Relaxed structures from a DFT study of one Au atom on free-standing pristine monolayer 1H-MoS2, at 6% biaxial tension

They can include metastable forms and reference structures, such as a clean host or a free molecule. Learned potentials proposed many of the starting structures, and made any amorphous part.

A slab (AuMo27S54, net moment 1 μB), relaxed in r2SCAN+rVV10:
82
Lattice="15.1323 8.7367 0 -15.1323 8.7367 0 0 0 17" pbc="T T F"
S -6.714 3.876 5.938
S -3.356 3.893 5.926
S 0.031 3.883 5.933
S 3.39 3.876 5.938
S -11.749 6.783 5.936
S -8.391 6.786 5.934
S -5.03 6.789 5.935
S -1.662 6.784 5.937
S 1.705 6.791 5.937
S 5.064 6.786 5.936
S 8.426 6.783 5.937
S -13.414 9.7 5.929
S -10.064 9.697 5.935
S -6.707 9.695 5.935
S -3.345 9.694 5.936
S 0.017 9.694 5.935
S 3.382 9.697 5.935
S 6.738 9.698 5.935
S 10.083 9.696 5.926
S -8.387 12.611 5.935
S -5.03 12.601 5.937
S -1.662 12.599 5.938
S 1.702 12.603 5.935
S 5.059 12.61 5.934
S -3.348 15.504 5.934
S 0.024 15.503 5.929
S -1.665 0.961 5.952
Mo 0.057 1.946 7.432
Mo -3.389 1.956 7.413
Mo -8.395 4.846 7.435
Mo -1.664 4.844 7.435
Mo 5.066 4.846 7.436
Mo -5.029 4.852 7.435
Mo 1.709 4.854 7.436
Mo -13.431 7.754 7.429
Mo -10.068 7.756 7.434
Mo -6.711 7.756 7.434
Mo -3.346 7.755 7.435
Mo 0.02 7.757 7.435
Mo 3.384 7.759 7.436
Mo 6.743 7.756 7.435
Mo 10.104 7.755 7.435
Mo -11.738 10.668 7.437
Mo -8.386 10.668 7.435
Mo -5.028 10.663 7.436
Mo -1.664 10.662 7.436
Mo 1.7 10.664 7.435
Mo 5.06 10.67 7.434
Mo 8.416 10.665 7.435
Mo -6.708 13.577 7.435
Mo -3.349 13.566 7.436
Mo 0.024 13.567 7.437
Mo 3.38 13.577 7.434
Mo -1.657 16.45 7.432
S -1.655 0.955 8.835
S -6.713 3.875 8.932
S -3.356 3.879 8.927
S 0.025 3.879 8.931
S 3.39 3.877 8.934
S -11.752 6.784 8.931
S -8.391 6.786 8.935
S -5.031 6.79 8.934
S -1.662 6.784 8.933
S 1.704 6.792 8.935
S 5.064 6.787 8.935
S 8.426 6.783 8.933
S -13.415 9.7 8.931
S -10.062 9.695 8.935
S -6.708 9.695 8.935
S -3.346 9.693 8.935
S 0.018 9.694 8.935
S 3.382 9.697 8.935
S 6.736 9.698 8.934
S 10.094 9.702 8.927
S -8.387 12.61 8.935
S -5.03 12.601 8.935
S -1.662 12.598 8.934
S 1.705 12.603 8.935
S 5.059 12.61 8.935
S -3.348 15.511 8.931
S 0.023 15.504 8.931
Au -1.603 0.924 11.074

A slab (AuMo27S54, net moment 1 μB), relaxed in r2SCAN+rVV10:
82
Lattice="15.1323 8.7367 0 -15.1323 8.7367 0 0 0 17" pbc="T T F"
S -3.381 3.886 6.163
S -0.001 3.89 6.151
S 3.38 3.883 6.163
S -8.41 6.795 6.161
S -5.051 6.795 6.16
S -1.686 6.79 6.156
S 1.685 6.79 6.157
S 5.048 6.795 6.159
S 8.408 6.793 6.161
S -13.424 9.707 6.18
S -10.076 9.714 6.165
S -6.721 9.704 6.159
S -3.363 9.701 6.157
S -0.002 9.697 6.156
S 3.361 9.699 6.156
S 6.72 9.705 6.158
S 10.072 9.712 6.166
S 13.422 9.705 6.18
S -8.399 12.62 6.162
S -5.045 12.612 6.158
S -1.682 12.606 6.16
S 1.681 12.606 6.16
S 5.042 12.612 6.157
S 8.397 12.619 6.163
S -3.37 15.518 6.159
S -0.003 15.506 6.156
S 3.369 15.517 6.159
Mo -0.001 1.954 7.631
Mo -5.056 4.859 7.662
Mo -1.688 4.856 7.657
Mo 1.688 4.853 7.656
Mo 5.054 4.859 7.662
Mo -10.086 7.764 7.66
Mo -6.726 7.766 7.658
Mo -3.365 7.763 7.656
Mo -0.002 7.758 7.654
Mo 3.364 7.763 7.656
Mo 6.725 7.765 7.658
Mo 10.085 7.761 7.661
Mo -11.729 10.695 7.678
Mo -8.393 10.677 7.662
Mo -5.041 10.672 7.657
Mo -1.683 10.667 7.656
Mo 1.68 10.666 7.656
Mo 5.039 10.672 7.656
Mo 8.391 10.676 7.662
Mo 11.727 10.695 7.674
Mo -6.722 13.587 7.659
Mo -3.368 13.578 7.658
Mo 0 13.57 7.663
Mo 3.366 13.577 7.657
Mo 6.718 13.587 7.659
Mo -1.689 16.469 7.659
Mo 1.685 16.469 7.656
S -0.002 3.883 9.145
S -13.437 9.682 9.135
S 13.436 9.681 9.136
S -0.001 15.514 9.148
S -3.378 3.899 9.156
S 3.377 3.899 9.158
S -8.407 6.793 9.157
S -5.05 6.8 9.157
S -1.684 6.793 9.154
S 1.683 6.792 9.152
S 5.047 6.8 9.157
S 8.405 6.791 9.157
S -10.062 9.704 9.162
S -6.716 9.703 9.158
S -3.362 9.7 9.156
S -0.002 9.696 9.154
S 3.36 9.699 9.155
S 6.715 9.704 9.158
S 10.059 9.704 9.159
S -8.396 12.621 9.16
S -5.045 12.61 9.157
S -1.686 12.602 9.155
S 1.685 12.603 9.154
S 5.042 12.61 9.157
S 8.394 12.62 9.159
S -3.372 15.512 9.156
S 3.368 15.512 9.154
Au -0.001 0.946 10.849

A slab (AuMo27S54, net moment 1 μB), relaxed in r2SCAN+rVV10:
82
Lattice="15.1323 8.7367 0 -15.1323 8.7367 0 0 0 17" pbc="T T F"
S 1.681 0.969 6.334
S -6.734 3.889 6.286
S -3.381 3.892 6.296
S 0 3.885 6.335
S 3.378 3.893 6.296
S 6.732 3.888 6.286
S -8.414 6.798 6.285
S -5.054 6.8 6.286
S -1.692 6.798 6.29
S 1.691 6.798 6.288
S 5.052 6.799 6.286
S 8.411 6.799 6.285
S -10.082 9.715 6.289
S -6.725 9.709 6.28
S -3.366 9.708 6.28
S 0 9.701 6.285
S 3.364 9.708 6.28
S 6.723 9.708 6.28
S 10.08 9.715 6.288
S 13.448 9.706 6.335
S -5.045 12.618 6.28
S -1.682 12.61 6.286
S 1.679 12.61 6.286
S 5.043 12.618 6.28
S -3.361 15.521 6.289
S 0 15.512 6.296
S 3.359 15.521 6.288
Mo -0.001 1.941 7.81
Mo -5.061 4.864 7.792
Mo -1.713 4.876 7.801
Mo 1.71 4.879 7.802
Mo 5.06 4.862 7.792
Mo -10.09 7.764 7.785
Mo -6.731 7.771 7.782
Mo -3.372 7.776 7.783
Mo 0.001 7.767 7.785
Mo 3.37 7.775 7.783
Mo 6.728 7.771 7.782
Mo 10.086 7.767 7.785
Mo -11.736 10.693 7.801
Mo -8.395 10.68 7.783
Mo -5.045 10.678 7.779
Mo -1.684 10.671 7.782
Mo 1.682 10.673 7.782
Mo 5.043 10.678 7.779
Mo 8.394 10.681 7.783
Mo 11.732 10.691 7.802
Mo -6.72 13.592 7.782
Mo -3.368 13.578 7.783
Mo -0.002 13.572 7.792
Mo 3.366 13.579 7.783
Mo 6.718 13.591 7.782
Mo -1.687 16.465 7.801
Mo 1.687 16.464 7.801
S -3.388 3.896 9.29
S 3.386 3.897 9.29
S -0.001 3.982 9.311
S -8.41 6.796 9.281
S -5.056 6.808 9.283
S -1.698 6.82 9.285
S 1.696 6.821 9.287
S 5.054 6.807 9.283
S 8.408 6.797 9.281
S -13.368 9.658 9.31
S -10.061 9.708 9.285
S -6.721 9.71 9.281
S -3.369 9.711 9.281
S 0 9.705 9.281
S 3.366 9.712 9.281
S 6.719 9.709 9.281
S 10.058 9.708 9.287
S 13.365 9.658 9.31
S -8.391 12.622 9.283
S -5.046 12.614 9.281
S -1.688 12.604 9.283
S 1.685 12.604 9.283
S 5.044 12.614 9.281
S 8.39 12.623 9.283
S -3.378 15.506 9.285
S 0 15.504 9.29
S 3.376 15.506 9.287
Au -0.004 1.942 10.72

A slab (AuMo27S54, net moment 1 μB), relaxed in r2SCAN+rVV10:
82
Lattice="15.1323 8.7367 0 -15.1323 8.7367 0 0 0 17" pbc="T T F"
S 0.499 15.095 6.82
S -1.851 1.5 6.889
S 0.018 4.072 7.043
S -3.382 4.209 7.037
S 8.168 6.63 7.044
S -11.544 6.668 7.038
S -13.363 9.714 6.999
S -6.67 3.852 7.112
S 3.34 3.874 7.09
S -8.329 6.747 7.103
S 4.993 6.742 7.109
S 11.465 6.682 7.056
S 1.691 6.844 7.1
S -5.044 6.889 7.111
S -1.66 6.935 7.097
S 3.448 9.646 7.107
S 10.202 9.593 7.126
S -10.081 9.651 7.091
S -6.754 9.685 7.11
S 0.034 9.739 7.109
S 6.784 9.659 7.114
S -3.361 9.753 7.115
S -8.497 12.529 7.102
S -5.151 12.538 7.107
S 1.869 12.457 7.087
S 5.166 12.537 7.097
S -1.663 12.646 7.13
Au -0.578 17.064 7.418
Mo 0.002 2.137 8.476
Mo 12.068 8.559 8.49
Mo 1.91 16.342 8.479
Mo -3.367 2.385 8.568
Mo 4.992 4.799 8.61
Mo 1.678 4.909 8.59
Mo -5.042 4.968 8.613
Mo -1.67 5.024 8.59
Mo 9.735 7.504 8.59
Mo -10.007 7.696 8.592
Mo 3.372 7.739 8.619
Mo 6.659 7.693 8.619
Mo -6.72 7.777 8.622
Mo -3.352 7.843 8.619
Mo 0.025 7.828 8.612
Mo -11.773 10.647 8.565
Mo -8.449 10.619 8.612
Mo -5.089 10.647 8.62
Mo 1.784 10.599 8.609
Mo 5.124 10.618 8.616
Mo 8.466 10.636 8.603
Mo -1.662 10.704 8.611
Mo 0.216 13.449 8.583
Mo -6.862 13.495 8.614
Mo -3.491 13.502 8.593
Mo 3.514 13.496 8.59
Mo 6.802 13.543 8.613
S 0.263 15.319 9.937
S -1.759 1.273 9.998
S 11.567 6.751 10.046
S -13.503 9.639 9.952
S 10.233 9.602 10.023
S 3.314 3.837 10.092
S 0.009 3.969 10.069
S 4.992 6.734 10.127
S -8.357 6.751 10.12
S 1.683 6.817 10.118
S -5.039 6.878 10.131
S -1.654 6.909 10.121
S -10.128 9.649 10.094
S -6.762 9.689 10.13
S 0.034 9.743 10.116
S 3.442 9.654 10.128
S 6.796 9.665 10.114
S -3.355 9.757 10.121
S -8.503 12.528 10.126
S 1.846 12.501 10.101
S -5.134 12.56 10.115
S 5.149 12.554 10.119
S 8.465 12.58 10.111
S -1.657 12.67 10.067
S 3.489 15.451 10.081
S -3.354 4.154 10.153
S 8.196 6.638 10.18

A slab (AuMo27S54, net moment 1 μB), relaxed in r2SCAN+rVV10:
82
Lattice="15.1323 8.7367 0 -15.1323 8.7367 0 0 0 17" pbc="T T F"
S 0.628 15.317 6.819
S 11.226 6.675 6.888
S -3.34 4.171 7.046
S 8.114 6.649 7.037
S -5.2 12.508 7.043
S -1.646 12.538 6.998
S 1.904 12.487 7.038
S -1.736 1.29 7.057
S -6.655 3.855 7.115
S 3.323 3.859 7.116
S 0.016 4.015 7.108
S -11.535 6.713 7.087
S 4.962 6.748 7.112
S -8.311 6.751 7.108
S 1.686 6.83 7.112
S -5.025 6.865 7.111
S -1.649 6.918 7.103
S -13.465 9.679 7.13
S -10.099 9.662 7.11
S -6.764 9.673 7.101
S -3.368 9.73 7.09
S 0.052 9.728 7.091
S 3.443 9.663 7.104
S 6.78 9.674 7.112
S 10.244 9.665 7.126
S -8.518 12.531 7.098
S 5.176 12.554 7.097
Au -1.616 15.264 7.418
Mo 12.073 8.565 8.491
Mo -3.533 13.489 8.476
Mo 0.252 13.472 8.477
Mo 0.012 2.095 8.594
Mo -3.313 2.377 8.592
Mo -8.316 4.813 8.617
Mo 4.983 4.806 8.62
Mo -5.014 4.947 8.62
Mo 1.685 4.907 8.621
Mo -1.668 5.019 8.616
Mo 9.702 7.547 8.568
Mo -13.221 7.649 8.582
Mo -9.969 7.716 8.61
Mo 6.628 7.706 8.613
Mo -6.699 7.77 8.62
Mo -3.342 7.838 8.611
Mo 0.03 7.831 8.613
Mo 3.355 7.754 8.623
Mo -11.783 10.648 8.612
Mo -8.449 10.625 8.613
Mo 1.781 10.642 8.592
Mo 5.122 10.635 8.613
Mo 8.473 10.647 8.604
Mo -5.095 10.653 8.591
Mo -1.657 10.695 8.564
Mo -6.867 13.494 8.59
Mo 3.519 13.506 8.59
S 0.313 15.41 9.935
S -1.744 1.167 10.048
S 11.469 6.71 9.998
S 10.252 9.632 10.024
S -1.649 12.698 9.951
S -6.655 3.842 10.115
S 3.323 3.851 10.122
S 0.006 3.99 10.116
S -11.586 6.711 10.1
S 4.974 6.749 10.131
S -8.322 6.752 10.129
S 1.679 6.835 10.131
S -5.018 6.87 10.129
S -1.651 6.924 10.127
S -13.482 9.66 10.067
S -10.102 9.66 10.117
S -6.745 9.694 10.119
S 3.425 9.686 10.12
S 6.788 9.676 10.111
S -3.349 9.772 10.092
S 0.03 9.77 10.095
S -8.492 12.538 10.121
S -5.115 12.568 10.07
S 1.813 12.55 10.08
S 5.152 12.561 10.119
S -3.332 4.143 10.181
S 8.177 6.651 10.153

A slab (AuMo27S54, net moment 1 μB), relaxed in r2SCAN+rVV10:
82
Lattice="15.1323 8.7367 0 -15.1323 8.7367 0 0 0 17" pbc="T T F"
S -3.349 4.15 6.846
S 8.201 6.634 6.818
S 3.318 3.834 6.907
S 0.013 3.966 6.93
S -8.354 6.747 6.879
S 4.996 6.73 6.871
S 1.687 6.814 6.881
S -5.035 6.874 6.868
S -1.65 6.905 6.878
S -10.125 9.646 6.905
S -6.759 9.685 6.868
S 0.038 9.739 6.883
S 3.446 9.651 6.87
S 6.8 9.662 6.884
S -3.351 9.753 6.877
S -8.499 12.524 6.873
S 1.849 12.498 6.899
S -5.13 12.557 6.884
S 5.152 12.551 6.88
S 8.469 12.576 6.888
S -1.653 12.666 6.933
S 3.492 15.448 6.92
S -1.754 1.269 7.002
S 11.572 6.748 6.953
S -13.499 9.636 7.048
S 10.238 9.599 6.976
S 0.265 15.317 7.065
Mo -3.363 2.381 8.431
Mo 4.996 4.796 8.388
Mo 1.682 4.906 8.409
Mo -5.038 4.964 8.385
Mo -1.666 5.02 8.409
Mo 9.739 7.501 8.408
Mo -10.004 7.693 8.407
Mo 3.376 7.736 8.379
Mo 6.663 7.689 8.379
Mo -6.716 7.774 8.376
Mo -3.348 7.839 8.379
Mo 0.029 7.825 8.386
Mo -11.769 10.644 8.435
Mo -8.445 10.615 8.387
Mo -5.085 10.643 8.378
Mo 1.788 10.595 8.39
Mo 5.128 10.615 8.382
Mo 8.47 10.632 8.396
Mo -1.658 10.701 8.387
Mo 0.22 13.445 8.418
Mo -6.858 13.492 8.384
Mo -3.486 13.499 8.406
Mo 3.518 13.493 8.41
Mo 6.805 13.54 8.386
Mo 0.007 2.134 8.524
Mo 12.073 8.556 8.509
Mo 1.913 16.339 8.523
Au -0.572 17.061 9.581
S -6.666 3.849 9.887
S 3.345 3.872 9.909
S -8.325 6.743 9.896
S 4.997 6.739 9.889
S 11.469 6.679 9.944
S 1.695 6.841 9.898
S -5.04 6.885 9.887
S -1.657 6.931 9.901
S -10.076 9.648 9.909
S 3.452 9.642 9.891
S 10.205 9.589 9.873
S -6.75 9.681 9.888
S -3.358 9.749 9.883
S 0.038 9.735 9.89
S 6.788 9.656 9.884
S -8.493 12.526 9.897
S -5.147 12.535 9.892
S 1.874 12.453 9.913
S 5.17 12.534 9.902
S -1.661 12.641 9.869
S 0.022 4.069 9.957
S -3.378 4.205 9.962
S 8.172 6.627 9.954
S -11.54 6.664 9.962
S -13.359 9.713 10.002
S -1.846 1.497 10.111
S 0.503 15.091 10.182

A slab (AuMo27S54, net moment 1 μB), relaxed in r2SCAN+rVV10:
82
Lattice="15.1323 8.7367 0 -15.1323 8.7367 0 0 0 17" pbc="T T F"
Au -1.675 15.47 6.642
S 11.198 6.541 6.81
S 0.585 15.278 6.811
S -5.172 12.495 7.145
S -1.675 12.502 7.092
S 1.823 12.495 7.144
S 1.698 1.03 7.212
S -6.709 3.899 7.235
S -3.364 3.94 7.25
S 3.36 3.899 7.236
S 6.68 3.864 7.213
S -11.613 6.789 7.191
S -8.363 6.785 7.232
S -5.038 6.802 7.235
S -1.674 6.799 7.236
S 1.69 6.802 7.236
S 5.014 6.785 7.233
S 8.264 6.788 7.191
S -10.072 9.709 7.226
S -6.75 9.672 7.219
S -3.375 9.664 7.197
S 0.026 9.664 7.197
S 3.402 9.672 7.219
S 6.724 9.709 7.226
S 10.086 9.766 7.211
S 5.104 12.601 7.213
S -1.673 1.112 7.313
S 0.015 3.94 7.251
Mo -3.463 13.506 8.524
Mo 0.115 13.506 8.524
Mo -13.334 7.775 8.617
Mo 9.985 7.775 8.616
Mo 3.379 1.954 8.725
Mo 8.359 4.829 8.69
Mo -8.382 4.85 8.737
Mo -5.043 4.885 8.749
Mo 1.694 4.886 8.75
Mo 5.033 4.85 8.737
Mo -10.029 7.762 8.729
Mo -6.714 7.761 8.741
Mo -3.359 7.769 8.731
Mo 0.01 7.769 8.731
Mo 3.365 7.761 8.741
Mo 6.68 7.762 8.729
Mo -5.068 10.638 8.698
Mo -1.674 10.647 8.664
Mo 1.72 10.638 8.698
Mo -8.41 10.671 8.729
Mo 5.061 10.671 8.728
Mo 8.405 10.691 8.724
Mo 3.424 13.566 8.689
Mo -3.384 2.032 8.762
Mo 0.035 2.033 8.763
Mo -1.674 4.892 8.756
Mo 13.459 8.054 8.917
S 11.707 6.77 10.006
S -1.674 12.659 10.045
S 0.078 15.506 10.007
S -5.04 12.612 10.14
S 1.691 12.611 10.14
S -6.717 3.883 10.242
S 3.368 3.883 10.242
S -11.735 6.788 10.187
S -8.381 6.786 10.248
S -5.034 6.818 10.25
S -1.674 6.827 10.246
S 5.033 6.787 10.248
S 8.387 6.788 10.187
S -13.411 9.684 10.198
S -10.076 9.708 10.232
S -6.726 9.705 10.232
S -3.351 9.723 10.203
S 0.002 9.724 10.203
S 3.377 9.705 10.232
S 6.728 9.709 10.231
S 10.063 9.684 10.197
S -8.409 12.613 10.226
S 5.06 12.613 10.226
S -3.377 3.948 10.265
S 0.028 3.949 10.266
S 1.686 6.818 10.25
S -1.674 1.183 10.358
